Relaxed structures from a DFT study of the reaction Ge (adatom) + Al (top layer) → Ge (top layer) + Al (adatom) (incorporation of an adatom) on clean AlN(10-10)

They can include metastable forms and reference structures, such as a clean host or a free molecule. Learned potentials proposed many of the starting structures, and made any amorphous part.

A slab (Al48GeH16N48), relaxed in r2SCAN+rVV10 with the first 48 atoms held:
113
Lattice="12.4152 0 0 0 9.9456 0 0 0 22.5" pbc="T T F"
H 0 4.48 6
H 3.104 4.48 6
H 6.208 4.48 6
H 9.311 4.48 6
H 0 9.453 6
H 3.104 9.453 6
H 6.208 9.453 6
H 9.311 9.453 6
H 0 2.213 6.542
H 3.104 2.213 6.542
H 6.208 2.213 6.542
H 9.311 2.213 6.542
H 0 7.186 6.542
H 3.104 7.186 6.542
H 6.208 7.186 6.542
H 9.311 7.186 6.542
Al 0 0 7.501
Al 3.104 0 7.501
Al 6.208 0 7.501
Al 9.311 0 7.501
N 0 1.898 7.501
N 3.104 1.898 7.501
N 6.208 1.898 7.501
N 9.311 1.898 7.501
Al 0 4.973 7.501
Al 3.104 4.973 7.501
Al 6.208 4.973 7.501
Al 9.311 4.973 7.501
N 0 6.871 7.501
N 3.104 6.871 7.501
N 6.208 6.871 7.501
N 9.311 6.871 7.501
Al 1.552 2.486 8.397
Al 4.656 2.486 8.397
Al 7.76 2.486 8.397
Al 10.863 2.486 8.397
N 1.552 4.385 8.397
N 4.656 4.385 8.397
N 7.76 4.385 8.397
N 10.863 4.385 8.397
Al 1.552 7.459 8.397
Al 4.656 7.459 8.397
Al 7.76 7.459 8.397
Al 10.863 7.459 8.397
N 1.552 9.357 8.397
N 4.656 9.357 8.397
N 7.76 9.357 8.397
N 10.863 9.357 8.397
N 1.563 1.879 10.185
N 4.665 1.872 10.178
N 7.755 1.882 10.178
N 10.858 1.877 10.188
Al 1.556 4.929 10.196
Al 4.649 4.928 10.194
Al 7.757 4.93 10.19
Al 10.869 4.934 10.194
N 1.549 6.847 10.174
N 4.65 6.845 10.17
N 7.763 6.846 10.173
N 10.865 6.851 10.177
Al 1.559 9.92 10.207
Al 4.644 9.92 10.19
Al 7.755 9.932 10.181
Al 10.867 9.917 10.198
Al 6.199 7.439 11.02
Al 9.313 7.449 11.027
Al 0.006 7.456 11.043
Al 3.099 7.456 11.044
Al 0.011 2.477 11.055
Al 3.136 2.473 11.104
Al 6.191 2.487 11.094
Al 9.298 2.488 11.054
N -0.001 4.364 11.087
N 3.102 4.361 11.075
N 6.209 4.369 11.07
N 9.313 4.372 11.085
N 3.111 9.34 11.104
N 6.218 9.325 11.075
N 9.292 9.338 11.104
N 12.41 9.341 11.1
N 6.204 6.818 12.844
N 3.113 1.864 12.901
N 6.252 1.851 12.883
N 9.304 1.856 12.905
N 12.41 1.852 12.899
Al 3.105 4.893 12.933
Al 6.191 4.9 12.919
Al 9.316 4.93 12.942
N 0 6.825 12.874
N 3.091 6.805 12.859
N 9.318 6.845 12.867
Al 6.124 9.931 12.862
Al 9.349 9.914 12.922
Al 0.008 4.921 12.955
Al 0.009 9.9 12.98
Al 3.113 9.929 13.002
Al 1.57 2.585 13.538
Al 10.866 2.607 13.534
Al 4.641 7.51 13.509
Al 7.745 7.48 13.495
Al 1.559 7.552 13.522
Al 10.877 7.56 13.52
Al 7.748 2.633 13.606
N 1.55 4.34 13.725
N 4.657 4.372 13.695
N 7.76 4.399 13.715
N 10.86 4.358 13.723
N 1.554 9.298 13.744
N 4.679 9.259 13.728
N 10.849 9.31 13.749
N 7.733 9.275 13.823
Ge 4.65 2.571 14.205
Al 7.482 0.36 15.328

A slab (Al48GeH16N48), relaxed in r2SCAN+rVV10 with the first 48 atoms held:
113
Lattice="12.4152 0 0 0 9.9456 0 0 0 22.5" pbc="T T F"
H 0 4.48 6
H 3.104 4.48 6
H 6.208 4.48 6
H 9.311 4.48 6
H 0 9.453 6
H 3.104 9.453 6
H 6.208 9.453 6
H 9.311 9.453 6
H 0 2.213 6.542
H 3.104 2.213 6.542
H 6.208 2.213 6.542
H 9.311 2.213 6.542
H 0 7.186 6.542
H 3.104 7.186 6.542
H 6.208 7.186 6.542
H 9.311 7.186 6.542
Al 0 0 7.501
Al 3.104 0 7.501
Al 6.208 0 7.501
Al 9.311 0 7.501
N 0 1.898 7.501
N 3.104 1.898 7.501
N 6.208 1.898 7.501
N 9.311 1.898 7.501
Al 0 4.973 7.501
Al 3.104 4.973 7.501
Al 6.208 4.973 7.501
Al 9.311 4.973 7.501
N 0 6.871 7.501
N 3.104 6.871 7.501
N 6.208 6.871 7.501
N 9.311 6.871 7.501
Al 1.552 2.486 8.397
Al 4.656 2.486 8.397
Al 7.76 2.486 8.397
Al 10.863 2.486 8.397
N 1.552 4.385 8.397
N 4.656 4.385 8.397
N 7.76 4.385 8.397
N 10.863 4.385 8.397
Al 1.552 7.459 8.397
Al 4.656 7.459 8.397
Al 7.76 7.459 8.397
Al 10.863 7.459 8.397
N 1.552 9.357 8.397
N 4.656 9.357 8.397
N 7.76 9.357 8.397
N 10.863 9.357 8.397
N 1.559 1.881 10.178
N 4.652 1.868 10.179
N 7.755 1.876 10.187
N 10.861 1.878 10.182
Al 1.565 4.933 10.186
Al 4.658 4.931 10.199
Al 7.753 4.932 10.196
Al 10.854 4.938 10.188
N 1.558 6.845 10.165
N 10.855 6.849 10.168
N 4.653 6.852 10.181
N 7.766 6.852 10.182
Al 1.577 9.93 10.174
Al 4.654 9.912 10.219
Al 7.753 9.917 10.217
Al 10.847 9.923 10.173
Al 0.009 2.503 11.018
Al 0.002 7.438 11
N 0.002 9.331 11.031
Al 3.133 2.47 11.107
Al 6.178 2.47 11.109
Al 9.298 2.478 11.057
N 3.102 4.361 11.077
N 6.21 4.361 11.075
N 9.313 4.367 11.09
N 12.414 4.371 11.063
Al 3.102 7.456 11.051
Al 6.208 7.458 11.054
Al 9.313 7.456 11.052
N 3.075 9.339 11.132
N 6.208 9.338 11.112
N 9.339 9.343 11.132
Al 0.008 0.003 12.763
N 12.414 6.822 12.796
N 3.061 1.845 12.9
N 9.338 1.843 12.918
N 6.211 1.861 12.901
N 12.406 1.871 12.87
Al 0.005 4.93 12.911
Al 3.117 4.906 12.927
Al 6.207 4.895 12.934
N 3.083 6.824 12.873
N 6.223 6.807 12.87
N 9.323 6.848 12.895
Al 9.297 4.934 12.951
Al 3.106 9.925 13.019
Al 6.189 9.927 13.014
Al 9.326 9.896 13.003
Al 1.562 2.631 13.518
Al 7.746 2.579 13.545
Al 10.865 2.648 13.514
Al 4.66 7.505 13.531
Al 7.748 7.559 13.537
Al 1.531 7.456 13.56
Al 10.895 7.458 13.58
N 7.767 4.337 13.719
N 1.542 4.381 13.708
N 4.655 4.379 13.694
N 10.871 4.393 13.711
N 4.635 9.248 13.733
N 1.416 9.286 13.832
N 7.779 9.306 13.759
N 10.995 9.299 13.816
Ge 4.664 2.585 14.225
Al 12.413 9.07 15.195

A slab (Al48GeH16N48), relaxed in r2SCAN+rVV10 with the first 48 atoms held:
113
Lattice="12.4152 0 0 0 9.9456 0 0 0 22.5" pbc="T T F"
H 0 4.48 6
H 3.104 4.48 6
H 6.208 4.48 6
H 9.311 4.48 6
H 0 9.453 6
H 3.104 9.453 6
H 6.208 9.453 6
H 9.311 9.453 6
H 0 2.213 6.542
H 3.104 2.213 6.542
H 6.208 2.213 6.542
H 9.311 2.213 6.542
H 0 7.186 6.542
H 3.104 7.186 6.542
H 6.208 7.186 6.542
H 9.311 7.186 6.542
Al 0 0 7.501
Al 3.104 0 7.501
Al 6.208 0 7.501
Al 9.311 0 7.501
N 0 1.898 7.501
N 3.104 1.898 7.501
N 6.208 1.898 7.501
N 9.311 1.898 7.501
Al 0 4.973 7.501
Al 3.104 4.973 7.501
Al 6.208 4.973 7.501
Al 9.311 4.973 7.501
N 0 6.871 7.501
N 3.104 6.871 7.501
N 6.208 6.871 7.501
N 9.311 6.871 7.501
Al 1.552 2.486 8.397
Al 4.656 2.486 8.397
Al 7.76 2.486 8.397
Al 10.863 2.486 8.397
N 1.552 4.385 8.397
N 4.656 4.385 8.397
N 7.76 4.385 8.397
N 10.863 4.385 8.397
Al 1.552 7.459 8.397
Al 4.656 7.459 8.397
Al 7.76 7.459 8.397
Al 10.863 7.459 8.397
N 1.552 9.357 8.397
N 4.656 9.357 8.397
N 7.76 9.357 8.397
N 10.863 9.357 8.397
N 1.556 1.887 10.187
N 4.659 1.879 10.177
N 7.744 1.881 10.17
N 10.872 1.878 10.172
Al 1.555 4.926 10.212
Al 4.658 4.927 10.215
Al 7.738 4.941 10.17
Al 10.88 4.944 10.173
N 1.546 6.84 10.182
N 4.659 6.841 10.183
N 7.76 6.846 10.175
N 10.865 6.848 10.179
Al 1.563 9.921 10.2
Al 4.653 9.916 10.202
Al 7.742 9.923 10.19
Al 10.873 9.916 10.188
Al 9.303 2.459 11.007
N 9.311 4.355 11.029
Al 9.308 7.481 11.012
Al 0.007 2.477 11.059
Al 3.134 2.47 11.109
Al 6.181 2.472 11.101
N 3.102 4.359 11.095
N 6.237 4.364 11.117
N 12.386 4.367 11.13
Al 0.006 7.456 11.05
Al 3.105 7.456 11.056
Al 6.204 7.458 11.053
N 0.001 9.341 11.09
N 3.103 9.339 11.089
N 6.209 9.34 11.091
N 9.311 9.347 11.064
N 9.318 1.851 12.811
Al 9.307 4.969 12.758
N 3.105 1.865 12.899
N 6.216 1.887 12.894
N 12.404 1.874 12.907
N 3.089 6.794 12.873
N 6.248 6.787 12.888
N 9.311 6.841 12.859
N 12.39 6.812 12.906
Al 9.306 9.906 12.916
Al 3.108 4.891 12.961
Al 6.22 4.888 12.974
Al 12.4 4.917 12.996
Al 0.018 9.908 12.956
Al 3.122 9.92 12.986
Al 6.178 9.938 12.975
Al 4.659 7.497 13.527
Al 1.559 7.552 13.532
Al 7.752 7.612 13.504
Al 10.859 7.612 13.507
Al 7.77 2.476 13.567
Al 10.836 2.495 13.581
Al 1.575 2.577 13.552
N 4.673 4.378 13.727
N 4.661 9.24 13.692
N 1.55 9.3 13.722
N 7.764 9.353 13.71
N 10.856 9.354 13.709
N 1.528 4.335 13.752
N 7.898 4.316 13.824
N 10.733 4.335 13.814
Ge 4.646 2.56 14.227
Al 9.311 4.117 15.196
